Relaxed structures: P-4m2 InGaAs2(112) [zincblende (110)] on Pnma LaYO3(001)

1 cell of InGaAs2(112) on 1 of LaYO3(001), with [1-10] along [100]; the film is strained by +4.0% and +2.0% in the plane and −1.8% along its normal. The learned potential PET-MAD placed the film on the substrate, for up to three pairs of terminations. DFT then relaxed up to 6 Å on each side of the interface, with the rest of the substrate held and the rest of the film rigid, and the same atoms of each slab alone.

The interface (22 As, 11 Ga, 11 In, 14 La, 42 O and 14 Y atoms), relaxed in r2SCAN+rVV10:
114
Lattice="6.0746 0 0 0 8.4871 0 0 0 56" pbc="T T F"
O 2.26 0.183 7.138
O 2.263 4.059 7.141
O 0.551 6.366 7.55
La 2.94 6.367 7.665
La 3.257 2.121 7.845
Y 0.226 4.265 8
Y 0.224 8.466 8
O 5.654 2.121 8.142
O 4.309 4.893 9.038
O 4.305 7.842 9.031
O 1.014 4.527 9.958
O 1.011 8.207 9.958
O 2.721 2.122 10.084
La 5.748 6.364 10.719
Y 3.072 4.263 10.815
Y 3.071 8.466 10.816
La 0.363 2.122 10.994
O 3.391 6.366 11.6
O 4.896 0.587 11.973
O 4.896 3.657 11.973
O 1.859 0.587 12.655
O 1.859 3.657 12.655
O 0.364 6.365 13.017
La 3.339 2.122 13.688
Y 0 0 13.781
Y 0 4.244 13.781
La 2.735 6.365 13.874
O 5.711 2.122 14.544
O 4.215 4.83 14.907
O 4.215 7.901 14.907
O 1.178 4.83 15.588
O 1.178 7.901 15.588
O 2.674 2.122 15.951
La 5.772 6.365 16.621
Y 3.037 0 16.715
Y 3.037 4.244 16.715
La 0.302 2.122 16.808
O 3.401 6.365 17.478
O 4.896 0.587 17.841
O 4.896 3.657 17.841
O 1.859 0.587 18.522
O 1.859 3.657 18.522
O 0.364 6.365 18.885
Y 0 0 19.648
La 3.339 2.122 19.555
Y 0 4.244 19.648
La 2.735 6.365 19.741
O 5.711 2.122 20.412
O 4.215 4.83 20.775
O 4.215 7.901 20.775
O 1.312 4.838 21.377
O 1.309 7.9 21.386
O 2.717 2.114 21.938
La 5.798 6.365 22.42
Y 3.063 4.24 22.616
Y 3.075 8.484 22.617
La 0.268 2.117 22.655
O 5.23 0.123 23.336
O 5.219 4.101 23.308
O 3.346 6.361 23.446
O 1.936 3.672 24.586
O 2.007 0.461 24.666
O 0.41 6.359 24.829
O 5.218 2.112 25.131
Y 5.985 0.017 25.336
Y 5.957 4.223 25.299
La 2.778 6.407 25.613
La 3.108 2.138 25.955
O 4.047 4.534 26.513
O 4.122 8.241 26.654
As 0.33 2.084 28.019
As 0.6 6.541 28.172
Ga 4.984 8.398 28.342
In 5.054 4.436 28.425
In 1.835 2.194 30.173
As 3.364 8.483 30.198
Ga 1.878 6.458 30.259
As 3.342 4.408 30.369
As 0.336 6.382 32.219
In 4.95 0.12 32.299
Ga 4.926 4.338 32.304
As 0.365 2.318 32.361
Ga 1.889 2.246 34.333
As 3.385 4.286 34.255
In 1.899 6.487 34.336
As 3.383 0.203 34.413
As 0.348 2.196 36.296
Ga 4.926 0.157 36.374
In 4.936 4.398 36.378
As 0.345 6.601 36.455
As 3.385 0.107 38.338
In 1.899 2.309 38.419
Ga 1.889 6.554 38.416
As 3.383 4.512 38.497
As 0.348 6.505 40.38
In 4.936 0.22 40.461
As 0.345 2.423 40.538
Ga 4.926 4.465 40.458
As 3.385 4.416 42.422
Ga 1.889 2.376 42.5
In 1.899 6.617 42.503
As 3.383 0.334 42.58
Ga 4.932 0.285 44.524
As 0.387 2.309 44.495
In 4.957 4.505 44.519
As 0.354 6.726 44.625
As 3.369 0.211 46.503
As 3.366 4.631 46.645
Ga 1.883 6.665 46.629
In 1.888 2.425 46.701
Ga 5.335 4.583 48.104
In 5.357 0.273 48.184
As 0.6 6.542 48.752
As 0.392 2.558 48.893

The strained slab of P-4m2 InGaAs2(112) [zincblende (110)] alone (22 As, 11 Ga and 11 In atoms), relaxed in r2SCAN+rVV10:
44
Lattice="6.0746 0 0 0 8.4871 0 0 0 34.56" pbc="T T F"
As 0.364 2.054 6.815
As 0.585 6.571 6.944
In 5.354 4.352 7.511
Ga 5.32 0.03 7.621
In 1.875 2.205 8.993
Ga 1.857 6.437 9.07
As 3.344 8.472 9.056
As 3.352 4.415 9.187
As 0.335 6.375 11.073
In 4.947 0.118 11.175
As 0.373 2.317 11.198
Ga 4.913 4.334 11.166
As 3.372 4.281 13.115
Ga 1.876 2.241 13.193
In 1.886 6.482 13.196
As 3.37 0.198 13.273
Ga 4.914 0.152 15.235
As 0.335 2.191 15.157
In 4.923 4.393 15.238
As 0.333 6.596 15.315
As 3.372 0.102 17.199
In 1.886 2.304 17.28
Ga 1.876 6.549 17.277
As 3.37 4.507 17.357
As 0.335 6.5 19.24
In 4.923 0.215 19.322
Ga 4.914 4.46 19.319
As 0.333 2.418 19.399
As 3.372 4.411 21.282
As 3.37 0.329 21.441
Ga 1.876 2.371 21.36
In 1.886 6.612 21.363
Ga 4.919 0.28 23.384
As 0.375 2.304 23.355
In 4.944 4.5 23.38
As 0.341 6.721 23.485
As 3.357 0.206 25.364
As 3.354 4.626 25.505
Ga 1.87 6.66 25.489
In 1.876 2.42 25.561
In 5.345 0.268 27.044
Ga 5.322 4.578 26.965
As 0.588 6.537 27.612
As 0.38 2.553 27.753
